Relaxed surfaces of Y5Al3 (P63/mcm)

Miller indices refer to the conventional cell with roughly a = 8.8 Å, c = 6.5 Å. A slab's termination, or an adsorbate's site, needn't be the most stable one. Unless it was free, the lattice is the bulk crystal's, which may come from another functional.

A (21-32) slab (36 Al and 60 Y atoms, net moment 2.4 μB), relaxed in r2SCAN with the first 32 atoms held:
96
Lattice="10.9887 0 0 -3.4027 18.5858 0 0 0 27.5547" pbc="T T F"
Y 1.506 1.123 11.971
Al -0.427 7.283 12.049
Y -0.195 10.423 11.975
Y 5.18 0.17 12.137
Al 7.696 11.008 12.066
Y 1.582 4.925 12.21
Al 2.902 10.722 12.486
Y -1 16.114 12.726
Y 4.403 16.151 12.671
Al 3.901 2.953 12.906
Y 5.214 8.753 13.178
Al 10.1 2.665 13.328
Al 7.233 6.399 13.349
Y 1.616 13.511 13.253
Y 7.001 3.26 13.424
Y 5.299 12.546 13.419
Y 8.897 8.954 14.136
Y 7.196 18.24 14.131
Al 7.499 0.249 14.226
Al 6.964 15.101 14.205
Y 1.591 7.99 14.301
Y -2.007 12.747 14.377
Al -0.694 18.548 14.649
Y 4.208 5.386 14.829
Y 9.793 5.349 14.884
Al 0.306 10.778 15.068
Y 1.625 16.575 15.344
Y 1.43 2.744 15.418
Al 6.5 10.493 15.489
Al 3.635 14.218 15.506
Y 5.104 1.792 15.584
Y 3.403 11.078 15.579
Y 3.491 13.343 7.668
Y 5.496 4.174 7.817
Y 5.203 7.792 8.244
Al 0.22 13.605 8.231
Y 8.66 2.971 8.263
Al 2.839 10.007 8.258
Al 7.752 5.963 8.546
Y 5.972 0.429 8.608
Al 6.355 13.615 8.559
Y 0.382 0.418 8.719
Y -1.987 15.576 8.933
Al 3.101 5.655 8.999
Y 8.832 11.705 8.984
Y 5.318 16.467 9.042
Y -0.019 6.291 9.099
Al 0.223 9.548 9.077
Y 3.267 2.717 9.814
Al -0.236 18.122 9.817
Y 5.284 10.913 10.026
Al 0.077 3.113 10.125
Y 1.902 12.079 10.11
Y 1.771 15.697 10.062
Al 6.372 2.79 10.409
Y 8.058 8.354 10.531
Al 4.326 13.887 10.539
Y 2.604 8.21 10.699
Al -0.607 13.586 10.971
Y 8.709 0.868 11.12
Y 5.234 5.665 11.105
Y 8.81 4.845 11.216
Al 7.394 17.144 11.186
Y 7.376 14.044 11.375
Y 6.82 7.456 16.179
Y 5.386 16.655 16.339
Y 8.89 2.046 16.435
Al 6.802 4.356 16.369
Y -2.026 15.835 16.45
Al 3.815 7.914 16.584
Y 0.603 13.29 16.856
Al -1.119 7.613 17.016
Y 6.138 13.146 17.024
Al 0.238 0.124 17.146
Y 1.306 9.421 17.444
Al 3.13 18.387 17.429
Y 1.437 5.803 17.493
Y 8.913 10.588 17.529
Y 3.344 0.198 17.741
Al 3.443 3.379 17.738
Y 8.878 5.034 18.513
Al 2.984 11.952 18.478
Y 3.227 15.209 18.455
Y 5.194 5.925 18.621
Y 5.364 9.795 18.571
Al 0.106 15.845 18.556
Y 6.228 2.497 18.836
Y 0.638 2.486 18.947
Al 7.841 7.886 18.996
Al 6.444 15.537 19.009
Al 2.988 7.895 19.324
Al 0.369 11.493 19.296
Y -1.996 13.708 19.311
Y 5.536 18.529 19.291
Y -2.289 17.326 19.738
Y -0.283 8.158 19.887

A (20-21) slab (48 Al and 80 Y atoms, net moment 5.7 μB), relaxed in r2SCAN with the first 40 atoms held:
128
Lattice="15.6777 0 0 -5.0435 17.0263 0 0 0 28.1592" pbc="T T F"
Y -0.274 4.515 11.871
Y -2.795 13.036 11.875
Al 14.577 1.503 12.257
Al 12.055 10.022 12.26
Al 10.914 1.342 12.594
Al 8.393 9.862 12.597
Y 7.565 6.849 12.983
Y 5.044 15.354 12.979
Y 7.465 1.054 13.212
Y 4.943 9.563 13.21
Y -0.861 16.006 13.249
Al 2.563 4.46 13.256
Y 1.667 7.488 13.256
Y 13.463 7.464 13.306
Al 0.04 12.972 13.253
Y -4.73 15.974 13.315
Y 12.746 3.728 13.524
Y 10.224 12.249 13.527
Al 10.402 5.808 13.898
Al 7.879 14.325 13.897
Al 7.25 3.981 14.261
Al 4.73 12.491 14.262
Y 4.907 6.061 14.636
Y 2.385 14.567 14.632
Y 1.661 10.841 14.844
Y 12.709 0.226 14.949
Y 0.307 2.302 14.903
Y 4.189 2.325 14.853
Al -0.589 5.329 14.904
Y 10.187 8.735 14.947
Y -2.208 10.809 14.91
Al -3.109 13.843 14.907
Y 10.087 2.94 15.177
Y 7.565 11.461 15.18
Al 6.738 8.447 15.566
Al 4.216 16.954 15.563
Al 3.076 8.287 15.902
Al 0.554 16.793 15.899
Y 2.248 5.274 16.288
Y -0.274 13.779 16.285
Y 2.481 1.046 8.205
Al 1.709 7.071 8.192
Y -0.041 9.557 8.208
Al -0.808 15.588 8.188
Y 10.768 5.245 8.525
Y -0.984 5.333 8.504
Y 8.228 13.762 8.541
Y -3.472 13.85 8.486
Y 7.509 3.226 8.649
Y 4.987 11.736 8.647
Y 5.056 6.254 8.687
Al 9.451 8.045 8.748
Y 2.536 14.768 8.686
Al 6.942 16.561 8.748
Al 4.508 3.196 8.897
Al 1.984 11.709 8.895
Y 10.274 16.647 9.543
Al 0.157 2.603 9.634
Y 12.796 8.157 9.566
Al -2.363 11.13 9.63
Al 7.985 6.023 9.818
Al 5.46 14.538 9.818
Y 12.602 2.443 9.947
Y 10.086 10.958 9.946
Y 5.565 0.543 10.119
Y 9.41 0.548 10.123
Y 3.042 9.058 10.118
Y 6.883 9.063 10.124
Y 2.463 4.994 10.252
Y -0.058 13.515 10.252
Al 0.152 7.396 10.467
Al -2.371 15.911 10.463
Al 12.503 5.411 10.933
Al 9.971 13.925 10.948
Y 10.323 7.603 11.531
Y 7.803 16.115 11.532
Y 5.634 3.927 11.604
Y 9.482 3.873 11.576
Al 4.664 6.911 11.616
Y 3.105 12.437 11.601
Y 6.957 12.384 11.583
Al 2.142 15.424 11.617
Y 2.344 1.737 11.72
Y -0.18 10.25 11.715
Y -0.369 8.052 16.439
Y -2.889 16.566 16.444
Al 12.989 2.878 16.544
Al 10.466 11.392 16.542
Y 7.329 2.186 16.628
Y 8.17 5.917 16.584
Y 12.019 5.862 16.555
Y 4.806 10.701 16.628
Y 5.652 14.432 16.577
Y 9.504 14.379 16.558
Al 5.15 4.378 17.226
Al 2.638 12.891 17.211
Al 1.823 2.393 17.692
Al -0.698 10.905 17.696
Y -0.488 4.795 17.907
Y -3.011 13.301 17.908
Y 10.769 0.727 18.035
Y 14.61 0.732 18.041
Y 8.242 9.242 18.036
Y 12.087 9.246 18.04
Y 5.05 7.346 18.213
Y 2.523 15.858 18.213
Al 9.667 3.767 18.341
Al 7.148 12.277 18.341
Al 1.817 7.186 18.526
Al -0.706 15.686 18.529
Y 4.856 1.632 18.593
Y 2.335 10.168 18.617
Al 13.144 6.594 19.263
Al 10.624 15.106 19.265
Al 8.201 1.744 19.411
Al 5.667 10.255 19.412
Y 12.597 3.535 19.472
Y 10.143 6.563 19.51
Y 10.073 12.048 19.473
Y 7.622 15.08 19.512
Y 6.884 4.544 19.634
Y 4.38 13.053 19.618
Y 2.959 4.456 19.655
Y 0.404 12.965 19.673
Y 2.016 0.233 19.951
Al 0.265 2.718 19.967
Y -0.506 8.743 19.954
Al -2.261 11.228 19.971

A (22-41) slab (60 Al and 100 Y atoms, net moment 11.4 μB), relaxed in r2SCAN with the first 60 atoms held:
160
Lattice="15.3708 0 0 0 27.312 0 0 0 25.6955" pbc="T T F"
Al 0.004 5.895 11.114
Al 7.682 19.551 11.114
Y 15.368 2.389 11.382
Y 5.831 12.634 11.371
Y 9.541 12.638 11.36
Y 7.688 16.045 11.382
Y 1.854 26.29 11.371
Y 13.515 26.294 11.36
Al 3.094 2.266 11.737
Al 12.275 2.265 11.74
Al 4.592 15.922 11.737
Al 10.781 15.921 11.74
Y 2.559 10.761 11.854
Y 12.821 10.761 11.854
Y 5.127 24.417 11.854
Y 10.236 24.417 11.854
Al 4.592 5.6 11.97
Al 10.781 5.601 11.968
Al 3.094 19.256 11.97
Al 12.275 19.257 11.968
Y 7.688 5.477 12.326
Y 5.831 8.888 12.337
Y 9.541 8.884 12.348
Y 15.368 19.133 12.326
Y 1.854 22.544 12.337
Y 13.515 22.54 12.348
Al 7.682 1.971 12.594
Al 0.004 15.627 12.594
Y 5.127 0.157 12.905
Y 10.236 0.157 12.905
Y 2.559 13.813 12.905
Y 12.821 13.813 12.905
Al 0.004 11.999 13.216
Al 7.682 25.655 13.216
Y 1.854 5.083 13.472
Y 13.515 5.086 13.462
Y 15.368 8.493 13.484
Y 5.831 18.739 13.472
Y 9.541 18.742 13.462
Y 7.688 22.149 13.484
Al 3.094 8.37 13.839
Al 12.275 8.369 13.842
Al 4.592 22.026 13.839
Al 10.781 22.025 13.842
Y 5.127 3.209 13.956
Y 10.236 3.209 13.956
Y 2.559 16.865 13.956
Y 12.821 16.865 13.956
Al 4.592 11.704 14.072
Al 10.781 11.705 14.07
Al 3.094 25.36 14.072
Al 12.275 25.361 14.07
Y 1.854 1.336 14.439
Y 13.515 1.332 14.45
Y 7.688 11.582 14.428
Y 5.831 14.992 14.439
Y 9.541 14.988 14.45
Y 15.368 25.238 14.428
Al 7.682 8.075 14.695
Al 0.004 21.731 14.695
Y 5.157 11.885 7.957
Y 10.213 11.891 7.959
Y 2.529 25.541 7.957
Y 12.843 25.547 7.959
Al 12.23 7.781 8.148
Al 10.826 21.437 8.148
Al 3.143 7.761 8.155
Al 4.543 21.417 8.155
Y 0.002 7.277 8.337
Y 1.849 10.531 8.346
Y 7.683 20.933 8.337
Y 5.836 24.187 8.346
Y 13.538 10.541 8.352
Y 9.519 24.197 8.352
Al 0.008 3.992 8.803
Al 7.677 17.648 8.803
Y 2.251 1.566 8.907
Y 13.137 1.567 8.917
Al 7.682 13.145 8.947
Y 5.434 15.222 8.907
Y 9.919 15.223 8.917
Al 0.003 26.801 8.947
Y 5.849 6.718 9.394
Y 9.529 6.737 9.416
Y 1.836 20.374 9.394
Y 13.527 20.393 9.416
Y 7.692 9.902 9.495
Y 15.364 23.558 9.495
Al 4.573 9.532 9.638
Al 10.804 9.544 9.649
Al 3.113 23.188 9.638
Al 12.252 23.2 9.649
Y 2.778 4.803 9.663
Y 12.615 4.804 9.678
Al 3.091 13.271 9.749
Al 12.278 13.276 9.742
Y 4.907 18.459 9.663
Y 10.441 18.46 9.678
Al 4.594 26.927 9.749
Al 10.778 26.932 9.742
Y 5.728 2.79 10.328
Y 9.635 2.793 10.318
Y 15.367 13.079 10.328
Y 1.958 16.446 10.328
Y 13.421 16.449 10.318
Y 7.689 26.735 10.328
Al 0.007 9.674 10.529
Al 7.678 23.33 10.529
Y 2.445 7.676 11.045
Y 12.935 7.682 11.039
Y 5.241 21.332 11.045
Y 10.121 21.338 11.039
Y 5.27 6.284 14.748
Y 2.415 19.94 14.748
Y 10.098 6.277 14.753
Y 12.958 19.933 14.753
Al 7.681 4.223 15.339
Al 0.005 17.879 15.339
Y 7.69 0.909 15.501
Y 1.961 11.182 15.48
Y 13.411 11.164 15.481
Y 15.366 14.565 15.501
Y 5.725 24.838 15.48
Y 9.645 24.82 15.481
Al 4.672 0.693 15.924
Al 10.716 0.704 15.926
Al 3.014 14.349 15.924
Al 12.34 14.36 15.926
Al 3.105 4.299 16.148
Al 12.262 4.289 16.147
Y 10.415 9.158 16.143
Al 10.794 17.945 16.147
Al 4.581 17.955 16.148
Y 12.641 22.814 16.143
Y 4.93 9.154 16.157
Y 2.755 22.81 16.157
Y 15.368 3.852 16.398
Y 1.825 7.128 16.378
Y 13.539 7.121 16.367
Y 7.688 17.508 16.398
Y 5.86 20.784 16.378
Y 9.517 20.777 16.367
Al 0.006 0.587 16.631
Al 7.679 14.244 16.631
Y 5.313 12.432 16.935
Y 10.043 12.435 16.937
Y 2.373 26.088 16.935
Y 13.013 26.092 16.937
Al 7.673 10.045 17.052
Al 0.012 23.701 17.052
Y 7.683 6.659 17.431
Y 0.003 20.315 17.431
Y 5.743 3.305 17.455
Y 9.627 3.31 17.457
Y 1.942 16.961 17.455
Y 13.429 16.966 17.457
Al 4.503 6.099 17.594
Al 10.867 6.099 17.602
Al 3.182 19.755 17.594
Al 12.189 19.755 17.602

A (10-11) slab (36 Al and 60 Y atoms, net moment 0.5 μB), relaxed in r2SCAN with the first 36 atoms held:
96
Lattice="10.9887 0 0 3.793 16.2344 0 0 0 29.4423" pbc="T T F"
Al 6.964 5.004 11.897
Al 3.366 13.128 11.9
Y 1.625 6.728 12.603
Y 9.007 14.846 12.596
Y 8.982 2.781 12.689
Y 5.375 10.898 12.682
Al 3.635 4.498 13.386
Al 11.026 12.622 13.388
Y 5.299 7.169 13.463
Y 12.69 15.295 13.466
Al 0.306 1.067 13.88
Y 8.973 6.295 13.877
Al 7.694 9.182 13.878
Y 5.384 14.409 13.883
Y 3.403 1.491 14.293
Y 10.794 9.617 14.295
Al 6.5 0.903 14.361
Al 2.904 9.018 14.362
Y 6.195 3.906 15.148
Y 11.599 3.927 15.085
Y 8.001 12.04 15.084
Y 13.586 12.018 15.147
Y 3.403 6.329 15.937
Al 11.292 6.928 15.87
Y 10.794 14.454 15.939
Al 7.696 15.042 15.871
Y 8.812 1.536 16.349
Al 6.502 6.763 16.354
Y 5.223 9.65 16.355
Al 13.891 14.879 16.352
Y 1.506 0.651 16.766
Al 3.171 3.323 16.844
Y 8.897 8.776 16.768
Al 10.561 11.447 16.846
Y 8.821 5.047 17.549
Y 5.214 13.165 17.543
Y 8.876 0.007 8.203
Y 1.625 4.227 8.159
Y 5.279 8.123 8.207
Y 9.017 12.344 8.158
Y 1.697 0.46 8.442
Y 9.089 8.578 8.446
Al 7.191 6.016 9.145
Y 12.73 7.841 9.143
Al 3.591 14.133 9.14
Y 9.133 15.959 9.141
Y 7.224 3.005 9.226
Y 3.624 11.121 9.224
Al 3.889 2.441 9.265
Al 10.379 2.519 9.258
Al 6.78 10.637 9.257
Al 11.281 10.56 9.266
Y 4.292 5.461 10.306
Y 9.993 5.509 10.316
Y 6.394 13.624 10.31
Y 11.684 13.581 10.306
Al 7.627 0.415 10.972
Al 4.024 8.531 10.973
Y 10.89 0.092 11.115
Y 7.291 8.214 11.115
Al 3.058 0.395 11.178
Al 10.45 8.513 11.184
Y 1.604 3.209 11.433
Y 8.995 11.327 11.432
Y 5.42 2.351 11.922
Y 12.81 10.471 11.924
Y 5.238 1.155 17.575
Y 12.577 9.238 17.619
Y 12.249 5.512 18.352
Y 8.589 13.664 18.385
Al 10.758 2.782 18.543
Al 7.078 10.926 18.618
Y 5.262 4.681 18.856
Y 12.557 12.75 18.878
Y 13.909 15.961 18.944
Al 3.676 7.442 19.075
Y 6.732 7.839 19.051
Al 10.97 15.522 19.102
Al 9.844 7.339 19.597
Al 5.988 15.624 19.85
Y 2.627 2.537 19.869
Y 9.849 10.565 19.922
Y 7.895 2.289 20.049
Y 4.252 10.431 20.087
Al 7.855 5.489 20.541
Al 4.117 13.681 20.478
Al 2.845 5.452 20.934
Al 10.137 13.542 20.966
Y 5.074 0.019 21.122
Al 11.109 1.405 21.102
Y 10.75 4.532 21.106
Y 12.511 8.12 21.093
Y 7.012 12.798 21.181
Al 7.067 9.805 21.251
Y 12.52 15.254 21.732
Y 5.149 7.192 21.762

A (20-21) slab (48 Al and 80 Y atoms, net moment 18 μB), relaxed in r2SCAN with the first 44 atoms held:
128
Lattice="15.6777 0 0 -5.0435 17.0263 0 0 0 28.189" pbc="T T F"
Y 13.463 7.464 11.668
Y -4.73 15.974 11.677
Y 12.746 3.728 11.886
Y 10.224 12.249 11.889
Al 10.402 5.808 12.26
Al 7.879 14.325 12.259
Al 7.25 3.981 12.623
Al 4.73 12.491 12.624
Y 4.907 6.061 12.998
Y 2.385 14.567 12.994
Y 4.189 2.325 13.215
Y 1.661 10.841 13.206
Y 12.709 0.226 13.311
Y 0.307 2.302 13.265
Al -0.589 5.329 13.266
Y 10.187 8.735 13.309
Y -2.208 10.809 13.272
Al -3.109 13.843 13.269
Y 10.087 2.94 13.539
Y 7.565 11.461 13.542
Al 6.738 8.447 13.928
Al 4.216 16.954 13.925
Al 3.076 8.287 14.264
Al 0.554 16.793 14.261
Y -0.274 13.779 14.647
Y 2.248 5.274 14.65
Al 12.924 2.885 14.923
Y 12.028 5.913 14.924
Y -0.374 7.988 14.878
Al 10.401 11.397 14.92
Y 9.5 14.431 14.917
Y -2.896 16.505 14.88
Y 8.146 5.889 14.974
Y 5.631 14.399 14.983
Y 7.428 2.153 15.191
Y 4.907 10.674 15.195
Al 5.085 4.233 15.566
Al 2.562 12.75 15.565
Al 1.933 2.406 15.929
Al -0.587 10.916 15.93
Y -0.41 4.486 16.303
Y -2.932 12.992 16.3
Y 14.55 0.75 16.521
Y 12.021 9.266 16.512
Al 0.119 2.664 8.191
Y 13.144 8.162 8.184
Al -2.372 11.201 8.163
Y 10.651 16.657 8.19
Y 9.266 0.603 8.528
Y 12.594 2.65 8.51
Y 6.725 9.097 8.545
Y 10.126 11.167 8.501
Y 5.432 0.553 8.672
Y 2.481 5.177 8.694
Y 2.881 9.059 8.67
Y -0.013 13.683 8.691
Al 7.154 6.055 8.767
Al 4.638 14.571 8.75
Al 0.334 7.44 8.926
Al -2.159 15.948 8.905
Al 12.079 5.562 9.62
Y 10.016 7.785 9.571
Al 9.576 14.064 9.612
Y 7.511 16.275 9.583
Al 4.808 6.967 9.836
Al 2.306 15.478 9.844
Y 9.271 3.958 9.949
Y 6.751 12.472 9.958
Y 2.322 1.731 10.119
Y 5.536 3.819 10.149
Y -0.208 10.245 10.138
Y 3.036 12.344 10.149
Y -0.361 4.797 10.27
Y -2.871 13.308 10.263
Al 14.678 1.535 10.473
Al 12.168 10.06 10.468
Al 10.801 1.415 10.936
Al 8.261 9.923 10.954
Y 7.627 6.912 11.549
Y 5.111 15.422 11.54
Y 7.431 1.06 11.601
Al 2.521 4.405 11.627
Y 1.708 7.432 11.613
Y 4.902 9.584 11.601
Al -0.001 12.924 11.628
Y -0.816 15.946 11.606
Y 10.627 0.782 16.576
Y 4.708 1.303 16.64
Al 9.814 3.809 16.562
Y 4.904 7.154 16.588
Y 8.108 9.295 16.583
Y 2.181 9.818 16.649
Al 7.293 12.316 16.561
Y 2.389 15.656 16.588
Al -0.969 15.317 17.235
Al 1.534 6.799 17.253
Al 13.335 6.679 17.716
Al 10.801 15.18 17.721
Y 12.696 3.417 17.919
Y 10.163 11.932 17.926
Y 6.8 4.395 18.04
Y 4.256 12.897 18.04
Y 10.013 6.483 18.07
Y 7.499 14.996 18.051
Y 3.065 4.257 18.241
Y 0.541 12.768 18.231
Al 4.986 9.763 18.345
Al 7.527 1.247 18.353
Y 2.319 0.429 18.618
Al 0.256 2.652 18.569
Y -0.22 8.965 18.606
Al -2.284 11.176 18.577
Al 12.001 0.774 19.263
Al 9.45 9.293 19.284
Al 5.181 2.16 19.422
Al 2.654 10.669 19.439
Y 9.855 3.037 19.495
Y 6.904 7.661 19.517
Y 7.305 11.557 19.498
Y 4.411 16.181 19.519
Y 0.567 16.144 19.644
Y -0.259 5.564 19.679
Y 3.069 7.611 19.661
Y -2.834 14.074 19.688
Y 14.868 0.052 20.005
Al 12.216 5.551 19.998
Y 12.318 8.583 19.999
Al 9.663 14.04 20.026

A (0001) slab (24 Al and 40 Y atoms, net moment 1.7 μB), relaxed in r2SCAN with the first 28 atoms held:
64
Lattice="8.8922 0 0 0 15.3708 0 0 0 28.212" pbc="T T F"
Al 3.561 0.004 12.492
Y 1.067 1.854 12.492
Al 7.102 3.094 12.492
Al 2.656 4.592 12.492
Y 5.513 5.831 12.492
Y 2.279 7.688 12.492
Al 8.007 7.682 12.492
Y 5.524 9.541 12.492
Al 2.658 10.781 12.492
Al 7.104 12.275 12.492
Y 1.078 13.515 12.492
Y 6.725 15.368 12.492
Y 4.446 2.559 14.106
Y 0 5.127 14.106
Y 0 10.236 14.106
Y 4.446 12.821 14.106
Al 5.331 0.004 15.72
Y 7.825 1.854 15.72
Al 1.791 3.094 15.72
Al 6.237 4.592 15.72
Y 3.379 5.831 15.72
Al 0.885 7.682 15.72
Y 6.613 7.688 15.72
Y 3.368 9.541 15.72
Al 6.234 10.781 15.72
Al 1.788 12.275 15.72
Y 7.814 13.515 15.72
Y 2.167 15.368 15.72
Y 4.293 2.589 7.744
Y 4.313 12.792 7.752
Al 5.393 0.004 9.033
Al 6.06 4.563 9.261
Al 6.081 10.824 9.304
Y 7.817 1.892 9.392
Y 7.826 13.483 9.387
Al 1.868 3.01 9.543
Y 6.533 7.69 9.5
Al 1.877 12.359 9.535
Y 2.261 0.003 9.55
Y 3.276 5.778 9.631
Y 3.285 9.587 9.632
Al 0.747 7.683 9.869
Y 8.74 5.002 10.727
Y 8.767 10.367 10.737
Y 4.578 2.463 10.878
Y 4.571 12.916 10.881
Y 8.76 5.223 17.334
Y 8.767 10.141 17.331
Y 4.598 2.683 17.485
Y 4.571 12.689 17.475
Al 3.699 0.002 18.343
Y 1.17 1.908 18.581
Y 1.161 13.469 18.58
Al 2.578 4.675 18.669
Y 2.185 7.683 18.662
Al 2.569 10.697 18.677
Y 6.805 15.366 18.712
Y 5.521 5.793 18.82
Y 5.512 9.573 18.825
Al 7.257 12.232 18.908
Al 7.278 3.122 18.951
Al 7.945 7.682 19.179
Y 0.153 5.096 20.468
Y 0.133 10.264 20.46

A (11-21) slab (36 Al and 60 Y atoms, net moment 4.1 μB), relaxed in r2SCAN with the first 40 atoms held:
96
Lattice="15.3708 0 0 0 15.6777 0 0 0 26.6584" pbc="T T F"
Al 0.004 3.623 11.312
Al 7.682 11.461 11.312
Y 2.559 5.454 11.498
Y 12.821 5.454 11.498
Y 5.127 13.293 11.498
Y 10.236 13.293 11.498
Al 0.004 7.285 11.685
Al 7.682 15.124 11.685
Al 4.592 3.109 12.058
Al 10.781 3.11 12.055
Al 3.094 10.948 12.058
Al 12.275 10.949 12.055
Y 7.688 2.896 12.367
Y 15.368 10.735 12.367
Y 5.127 0.274 13.329
Y 10.236 0.274 13.329
Y 5.831 6.178 13.292
Y 9.541 6.172 13.302
Y 2.559 8.112 13.329
Y 12.821 8.112 13.329
Y 1.854 14.017 13.292
Y 13.515 14.011 13.302
Y 1.854 2.208 13.366
Y 13.515 2.214 13.357
Y 5.831 10.047 13.366
Y 9.541 10.053 13.357
Y 15.368 5.49 14.291
Y 7.688 13.329 14.291
Al 3.094 5.277 14.601
Al 12.275 5.275 14.603
Al 4.592 13.116 14.601
Al 10.781 13.114 14.603
Al 7.682 1.101 14.973
Al 0.004 8.94 14.973
Y 5.127 2.932 15.16
Y 10.236 2.932 15.16
Y 2.559 10.771 15.16
Y 12.821 10.771 15.16
Al 7.682 4.763 15.347
Al 0.004 12.602 15.347
Y 2.634 0.09 7.728
Y 12.74 0.098 7.729
Al -0.001 14.58 8.033
Al 0.003 1.724 8.052
Al 4.594 13.761 8.675
Al 10.777 13.775 8.681
Al 3.163 6.245 8.798
Al 12.21 6.247 8.797
Y 0.007 5.665 8.931
Y 7.684 13.594 9.006
Y 2.528 2.841 9.613
Y 12.856 2.842 9.616
Y 9.61 0.931 9.739
Y 5.046 10.599 9.708
Y 10.329 10.601 9.705
Y 5.758 0.919 9.751
Y 1.805 8.846 9.764
Y 13.561 8.851 9.784
Y 1.843 12.682 9.785
Y 13.523 12.683 9.783
Y 5.83 4.937 9.917
Y 9.543 4.941 9.924
Y 15.367 0.145 10.791
Al 4.607 7.696 10.784
Al 10.769 7.694 10.788
Al 3.088 15.532 10.779
Al 12.274 15.533 10.778
Y 7.69 8.042 10.862
Y 15.366 0.344 15.797
Al 3.078 0.69 15.875
Al 12.288 0.692 15.87
Y 7.689 8.241 15.868
Al 4.597 8.532 15.88
Al 10.782 8.531 15.88
Y 1.856 3.449 16.741
Y 13.513 3.445 16.734
Y 1.927 7.467 16.908
Y 13.446 7.455 16.92
Y 5.843 11.382 16.873
Y 9.533 11.381 16.875
Y 2.639 13.465 16.95
Y 5.88 15.218 16.894
Y 9.496 15.213 16.874
Y 5.157 5.545 17.045
Y 10.201 5.544 17.042
Y 12.727 13.463 16.954
Y 7.678 2.721 17.727
Y 0.001 10.47 17.653
Al 4.522 2.141 17.86
Al 10.846 2.139 17.862
Al 3.091 10.302 17.983
Al 12.28 10.289 17.977
Al 7.683 6.662 18.606
Al 7.686 9.484 18.626
Y 5.051 8.296 18.93
Y 10.316 8.288 18.929
